Relaxed point defects in CuZn12Be2Mg4AlTe20 (P1)

Each is one defect in a periodic cell, named by the atoms that it adds and removes. Nearby atoms may have rearranged, and its site needn't be the most stable one. Unless it was free, the lattice is the bulk crystal's, which may come from another functional.

Li in place of one Zn atom (Al4Be8Cu4LiMg16Te80Zn47, charge -1), relaxed in r2SCAN:
160
Lattice="13.7013 0.0036 12.2713 13.7058 0.0059 -12.2733 0.0025 13.7099 12.2725" pbc="T T T"
Te 12.994 1.985 -7.735
Zn 13.669 0.049 -6.153
Mg 17.866 1.375 -6.143
Mg 12.389 4.101 -6.133
Te 15.687 0.694 -4.559
Te 10.214 3.393 -4.587
Te 19.999 1.971 -4.47
Te 14.463 4.922 -4.471
Be 6.882 0.03 -3.073
Be 20.59 0.042 -3.056
Zn 19.245 4.15 -3.141
Zn 9.64 5.516 -3.129
Be 13.708 6.807 -3.077
Zn 10.981 1.385 -3.021
Zn 14.968 2.735 -3.029
Te 8.828 0.574 -1.651
Te 11.785 6.132 -1.68
Te 15.621 7.579 -1.699
Te 22.543 0.573 -1.643
Te 17.17 3.38 -1.552
Te 7.554 4.901 -1.594
Te 13.004 2.02 -1.452
Al 4.1 1.311 0.028
Al 17.812 1.362 0.021
Mg 8.2 2.72 -0.028
Mg 21.933 2.729 -0.031
Zn 12.348 4.12 -0.034
Mg 16.383 5.55 0.03
Mg 11.015 8.194 0.006
Zn 15.047 9.584 -0.046
Te 2.041 0.636 1.421
Te 15.715 0.699 1.455
Te 17.082 10.207 1.536
Te 11.715 13.032 1.474
Te 10.33 3.478 1.562
Te 24.038 3.471 1.568
Te 4.867 6.178 1.582
Te 18.579 6.179 1.574
Te 8.845 7.553 1.59
Te 6.113 1.935 1.662
Te 19.821 1.936 1.655
Te 14.249 4.907 1.669
Te 13.141 8.83 1.658
Zn 10.933 1.319 3.001
Zn 24.66 1.318 3.039
Li 1.367 2.758 3.001
Zn 15.076 2.773 3.038
Zn 12.401 11.014 3
Zn 16.503 12.369 2.96
Zn 19.22 4.145 3.145
Zn 9.521 5.478 3.099
Zn 23.225 5.47 3.094
Be 13.737 6.897 3.074
Zn 17.847 8.226 3.115
Zn 8.12 9.589 3.131
Zn 5.497 4.144 3.193
Te 8.764 0.726 4.444
Te 22.449 0.725 4.438
Te 13.019 1.998 4.53
Te 11.728 6.295 4.497
Te 25.422 6.295 4.489
Te 15.69 7.427 4.49
Te 14.419 11.764 4.534
Te 18.632 12.988 4.458
Te 3.408 3.486 4.595
Te 17.098 3.485 4.587
Te 10.325 10.237 4.584
Te 7.55 4.832 4.68
Te 21.231 4.833 4.676
Te 6.15 8.867 4.686
Te 19.856 8.871 4.695
Zn 13.706 0.025 6.137
Mg 17.859 1.336 6.149
Zn 8.197 2.73 6.104
Zn 21.897 2.729 6.098
Cu 6.848 6.847 6.116
Cu 20.549 6.849 6.121
Al 24.661 8.206 6.15
Mg 15.072 9.595 6.089
Zn 5.498 10.966 6.107
Zn 19.2 10.988 6.1
Mg 12.393 4.136 6.163
Zn 2.798 5.486 6.15
Zn 16.463 5.517 6.173
Al 10.967 8.222 6.161
Mg 9.536 12.411 6.164
Te 4.863 6.179 7.62
Te 18.558 6.168 7.612
Te 8.867 7.561 7.586
Te 22.567 7.558 7.597
Te 15.687 0.702 7.735
Te 10.225 3.386 7.681
Te 3.479 10.32 7.703
Te 17.188 10.333 7.702
Te 11.711 13.032 7.732
Te 19.986 1.98 7.796
Te 14.461 4.918 7.823
Te 12.977 8.804 7.792
Te 26.671 8.789 7.784
Te 7.405 11.755 7.796
Te 21.1 11.763 7.811
Zn 9.646 5.527 9.13
Zn 4.1 8.163 9.144
Zn 17.792 8.17 9.134
Zn 19.216 4.144 9.158
Be 13.705 6.824 9.204
Zn 8.229 9.627 9.173
Zn 21.928 9.629 9.178
Zn 2.665 12.323 9.236
Zn 16.361 12.344 9.221
Zn 10.997 1.394 9.27
Zn 14.975 2.739 9.293
Zn 12.354 11.003 9.291
Zn 26.064 10.996 9.263
Te 11.774 6.14 10.577
Te 15.623 7.585 10.573
Te 4.889 13.128 10.61
Te 18.573 13.146 10.632
Te 7.564 4.895 10.671
Te 6.179 8.852 10.67
Te 19.873 8.851 10.666
Te 10.241 10.337 10.733
Te 23.95 10.344 10.721
Te 13.001 2.026 10.847
Te 17.169 3.377 10.75
Te 0.665 11.664 10.793
Te 14.38 11.689 10.809
Zn 15.043 9.587 12.228
Cu 0.009 13.685 12.244
Cu 13.695 13.707 12.25
Zn 12.373 4.162 12.266
Mg 16.341 5.552 12.336
Zn 6.863 6.871 12.265
Zn 20.548 6.875 12.279
Mg 11.014 8.188 12.281
Mg 5.534 10.988 12.294
Mg 19.241 10.988 12.295
Zn 9.605 12.374 12.306
Zn 23.333 12.378 12.314
Te 11.698 13.04 13.742
Te 17.073 10.238 13.812
Te 14.219 4.964 13.946
Te 8.84 7.548 13.867
Te 13.124 8.876 13.929
Te 7.604 11.775 13.956
Te 21.31 11.778 13.952
Be 13.722 6.918 15.307
Zn 12.374 11.023 15.277
Zn 16.492 12.367 15.27
Be 6.843 13.675 15.344
Be 20.546 13.67 15.345
Zn 17.829 8.224 15.389
Zn 8.115 9.59 15.402
Te 18.625 12.982 16.731
Te 15.679 7.426 16.756
Te 14.406 11.761 16.812
Te 10.31 10.241 16.869
Mg 15.07 9.57 18.362
Mg 9.524 12.41 18.449
Te 11.715 13.049 19.99
